Relaxed structures: ZrSe2Br2

In ZrSe2Br2, one Br atom in 12 was replaced by S, Cl or Te. All runs used one cell of 30 atoms, in which the atoms and the lattice relaxed.

S substituting for Br in ZrSe2Br2 (C2/m), 1 in 12, spin-polarized, relaxed in HSE06+D3 (VASP):
30
Lattice="0.8584 -6.2905 6.7282 0.833 6.2092 6.6508 -9.2975 -0.021 6.7935" pbc="T T T"
Se 0.1 0.138 2.152
Se -2.608 -0.053 4.571
Br -0.403 -2.72 5.131
S -0.488 2.578 5.162
Se -4.457 0.002 5.955
Zr 0.651 4.105 6.497
Zr -2.535 -1.765 6.719
Zr -2.467 1.753 6.663
Se -0.567 -0.04 7.444
Se -7.447 -0.034 7.518
Br -1.271 -3.558 8.337
Br -4.672 -2.644 8.319
Br -4.661 2.64 8.277
Br -1.274 3.515 8.363
Se -2.421 -0.004 8.825
Se -5.146 -0.082 11.318
Br -2.92 -2.701 11.845
Br -2.944 2.58 11.823
Br -6.341 3.47 11.824
Br -6.319 -3.655 11.915
Se -7.001 -0.072 12.696
Se -0.224 -0.096 12.765
Zr -5.065 1.695 13.428
Zr -5.035 -1.814 13.455
Zr -8.433 -4.471 13.562
Se -3.102 -0.041 14.189
Br -7.196 2.589 15.032
Br -7.166 -2.665 15.095
Se -4.955 -0.04 15.568
Se -7.725 -0.141 18.141

S substituting for Br in ZrSe2Br2 (C2/m), 1 in 12, spin-polarized, relaxed in rVV10 (our DFT code):
30
Lattice="0.8271 -6.361 6.4442 0.7992 6.3157 6.4043 -9.3758 -0.0003 6.5794" pbc="T T T"
Se 0.093 0.075 2.17
Se -2.623 -0.034 4.3
Br -0.384 -2.695 4.871
S -0.476 2.622 4.931
Se -4.536 0.03 5.71
Zr 0.631 4.251 6.262
Zr -2.498 1.81 6.425
Zr -2.569 -1.776 6.489
Se -0.559 -0.022 7.248
Se -7.448 -0.042 7.296
Br -1.35 -3.649 8.09
Br -4.764 -2.651 8.098
Br -4.77 2.667 8.063
Br -1.38 3.637 8.124
Se -2.484 0.018 8.641
Se -5.236 -0.035 10.771
Br -2.964 -2.672 11.321
Br -2.986 2.64 11.323
Br -6.398 3.602 11.333
Br -6.372 -3.699 11.392
Se -0.363 -0.041 12.148
Se -7.156 -0.023 12.169
Zr -5.149 -1.807 12.949
Zr -5.172 1.764 12.937
Zr -8.54 -4.54 13.056
Se -3.171 -0.011 13.708
Br -7.328 -2.662 14.6
Br -7.34 2.65 14.577
Se -5.086 -0.014 15.115
Se -7.863 -0.075 17.301

S substituting for Br in ZrSe2Br2 (C2/m), 1 in 12, spin-polarized, relaxed in r2SCAN+D3(BJ) (our DFT code):
30
Lattice="0.833 -6.2865 6.4979 0.8098 6.2419 6.4572 -9.3059 -0.0038 6.6131" pbc="T T T"
Se 0.099 0.107 2.153
Se -2.623 -0.035 4.363
Br -0.393 -2.681 4.926
S -0.48 2.589 4.969
Se -4.485 0.021 5.752
Zr 0.635 4.158 6.298
Zr -2.55 -1.756 6.523
Zr -2.482 1.777 6.466
Se -7.426 -0.021 7.346
Se -0.573 -0.024 7.265
Br -1.317 -3.581 8.119
Br -4.71 -2.629 8.122
Br -4.708 2.643 8.09
Br -1.33 3.567 8.15
Se -2.445 0.011 8.644
Se -5.183 -0.038 10.902
Br -2.936 -2.653 11.435
Br -2.957 2.612 11.431
Br -6.347 3.542 11.442
Br -6.328 -3.639 11.505
Se -0.291 -0.051 12.295
Se -7.056 -0.029 12.278
Zr -5.082 -1.786 13.047
Zr -5.106 1.739 13.034
Zr -8.464 -4.46 13.153
Se -3.137 -0.011 13.8
Br -7.254 2.621 14.647
Br -7.237 -2.63 14.684
Se -5.006 -0.013 15.18
Se -7.773 -0.078 17.504

Cl substituting for Br in ZrSe2Br2 (C2/m), 1 in 12, relaxed in HSE06+D3 (VASP):
30
Lattice="0.8733 -6.2216 6.7217 0.8477 6.194 6.6975 -9.2682 0.0066 6.7873" pbc="T T T"
Se 0.108 -0.003 2.125
Se -2.548 0.016 4.603
Br -0.376 -2.661 5.135
Cl -0.432 2.675 5.292
Se -4.421 0.015 5.957
Zr 0.868 -4.482 6.713
Zr -2.496 -1.749 6.729
Zr -2.483 1.767 6.734
Zr 0.815 4.421 6.705
Se -7.331 -0.017 7.502
Se -0.547 -0.002 7.486
Br -1.253 -3.569 8.322
Br -4.643 -2.62 8.322
Br -4.645 2.626 8.315
Br -1.284 3.573 8.355
Se -2.41 0.005 8.854
Se -5.129 -0.02 11.336
Br -6.269 -3.599 11.891
Br -2.875 -2.65 11.867
Br -2.923 2.635 11.85
Br -6.345 3.521 11.869
Se -6.981 -0.031 12.717
Se -0.246 -0.03 12.695
Zr -5.022 -1.771 13.465
Zr -5.046 1.739 13.458
Se -3.089 -0.004 14.206
Br -7.143 -2.662 15.075
Br -7.171 2.622 15.068
Se -4.941 -0.012 15.588
Se -7.68 -0.054 18.077

Cl substituting for Br in ZrSe2Br2 (C2/m), 1 in 12, relaxed in rVV10 (our DFT code):
30
Lattice="0.8722 -6.3166 6.4796 0.8462 6.2965 6.4635 -9.3213 0.0109 6.5544" pbc="T T T"
Se 0.092 -0.005 2.174
Se -2.547 0.019 4.316
Br -0.339 -2.679 4.883
Cl -0.4 2.705 5.03
Se -4.485 0.016 5.699
Zr 0.869 -4.554 6.473
Zr -2.514 -1.769 6.494
Zr -2.5 1.795 6.491
Zr 0.813 4.498 6.462
Se -7.339 -0.017 7.285
Se -0.519 0.004 7.265
Br -1.305 -3.64 8.107
Br -4.717 -2.637 8.105
Br -4.72 2.647 8.095
Br -1.343 3.656 8.125
Se -2.443 0.013 8.665
Se -5.148 -0.011 10.817
Br -6.267 -3.666 11.402
Br -2.859 -2.66 11.375
Br -2.903 2.661 11.37
Br -6.339 3.606 11.383
Se -7.065 -0.021 12.227
Se -0.292 -0.019 12.197
Zr -5.061 -1.787 12.995
Zr -5.084 1.77 12.992
Se -3.083 0.002 13.762
Br -7.239 -2.679 14.622
Br -7.267 2.651 14.613
Se -5.001 -0.007 15.171
Se -7.718 -0.04 17.314

Cl substituting for Br in ZrSe2Br2 (C2/m), 1 in 12, relaxed in r2SCAN+D3(BJ) (our DFT code):
30
Lattice="0.8559 -6.2388 6.5166 0.8312 6.2185 6.4999 -9.2707 0.0096 6.6073" pbc="T T T"
Se 0.103 -0.005 2.139
Se -2.559 0.018 4.394
Br -0.366 -2.653 4.938
Cl -0.422 2.676 5.085
Se -4.446 0.015 5.753
Zr 0.852 -4.493 6.509
Zr -2.508 -1.753 6.536
Zr -2.496 1.776 6.537
Zr 0.799 4.438 6.502
Se -7.323 -0.015 7.333
Se -0.549 0.003 7.299
Br -1.29 -3.589 8.127
Br -4.677 -2.615 8.133
Br -4.68 2.624 8.125
Br -1.324 3.601 8.149
Se -2.423 0.009 8.673
Se -5.149 -0.012 10.935
Br -6.266 -3.614 11.505
Br -2.879 -2.638 11.474
Br -2.923 2.637 11.465
Br -6.336 3.554 11.488
Se -7.017 -0.021 12.319
Se -0.289 -0.021 12.279
Zr -5.048 -1.771 13.078
Zr -5.07 1.752 13.074
Se -3.104 0.001 13.834
Br -7.193 -2.652 14.689
Br -7.219 2.626 14.684
Se -4.972 -0.007 15.217
Se -7.711 -0.041 17.478

Te substituting for Br in ZrSe2Br2 (C2/m), 1 in 12, spin-polarized, relaxed in HSE06+D3 (VASP):
30
Lattice="0.8245 -6.1863 6.7307 0.8591 6.2777 6.8187 -9.3449 0.0188 6.8922" pbc="T T T"
Se 0.095 0.025 2.142
Se -2.766 0.017 4.697
Te -0.385 2.591 5.037
Br -0.448 -2.604 5.171
Se -4.566 0.009 6.149
Zr -2.576 -1.727 6.8
Zr -2.591 1.776 6.822
Se -0.603 0.041 7.496
Se -7.376 0.059 7.676
Br -1.306 -3.566 8.34
Br -4.677 -2.649 8.438
Br -1.273 3.603 8.391
Br -4.689 2.708 8.464
Se -2.411 -0.003 8.941
Se -5.211 0.102 11.512
Br -6.381 -3.48 12.034
Br -2.985 -2.558 11.984
Br -2.96 2.712 12.054
Br -6.311 3.689 12.117
Se -0.243 0.07 12.786
Se -7.067 0.128 12.888
Zr -8.512 -4.404 13.635
Zr -5.125 -1.676 13.621
Zr -5.085 1.837 13.658
Zr -8.448 4.563 13.734
Se -3.156 0.055 14.374
Br -7.27 -2.546 15.198
Br -7.222 2.704 15.275
Se -5.007 0.057 15.757
Se -7.712 0.137 18.326

Te substituting for Br in ZrSe2Br2 (C2/m), 1 in 12, spin-polarized, relaxed in rVV10 (our DFT code):
30
Lattice="0.8058 -6.2791 6.4747 0.8478 6.3748 6.5614 -9.4195 0.0145 6.6608" pbc="T T T"
Se 0.092 0.006 2.171
Se -2.773 0.025 4.415
Te -0.316 2.53 4.825
Br -0.426 -2.607 4.914
Se -4.645 0.018 5.888
Zr -2.615 -1.741 6.563
Zr -2.618 1.807 6.589
Se -0.601 0.04 7.313
Se -7.4 0.046 7.431
Br -1.375 -3.648 8.119
Br -4.773 -2.668 8.21
Br -4.781 2.735 8.247
Br -1.345 3.687 8.169
Se -2.49 -0.007 8.767
Se -5.261 0.097 10.958
Br -6.422 -3.554 11.515
Br -3.004 -2.58 11.473
Br -2.961 2.737 11.535
Br -6.334 3.769 11.582
Se -0.331 0.08 12.252
Se -7.184 0.159 12.355
Zr -8.606 -4.488 13.14
Zr -5.196 -1.705 13.123
Zr -5.149 1.871 13.146
Zr -8.546 4.625 13.22
Se -3.183 0.055 13.893
Br -7.401 -2.554 14.707
Br -7.339 2.731 14.789
Se -5.102 0.067 15.296
Se -7.822 0.135 17.514

Te substituting for Br in ZrSe2Br2 (C2/m), 1 in 12, spin-polarized, relaxed in r2SCAN+D3(BJ) (our DFT code):
30
Lattice="0.8045 -6.2082 6.5287 0.8428 6.2959 6.6098 -9.3523 0.0136 6.7092" pbc="T T T"
Se 0.098 0.018 2.148
Se -2.768 0.014 4.491
Te -0.358 2.552 4.865
Br -0.437 -2.596 4.977
Se -4.59 0.014 5.938
Zr -2.595 -1.732 6.607
Zr -2.6 1.783 6.631
Se -0.612 0.034 7.335
Se -7.368 0.052 7.491
Br -1.35 -3.595 8.145
Br -4.722 -2.645 8.242
Br -1.316 3.629 8.198
Br -4.727 2.707 8.272
Se -2.447 -0.005 8.768
Se -5.234 0.093 11.095
Br -6.385 -3.511 11.638
Br -2.992 -2.564 11.587
Br -2.961 2.705 11.65
Br -6.31 3.707 11.711
Se -0.295 0.07 12.365
Se -7.106 0.127 12.472
Zr -8.538 -4.427 13.246
Zr -5.153 -1.691 13.223
Zr -5.113 1.842 13.252
Zr -8.476 4.568 13.335
Se -3.175 0.051 13.985
Br -7.321 -2.544 14.8
Br -7.274 2.695 14.874
Se -5.043 0.057 15.368
Se -7.76 0.127 17.712
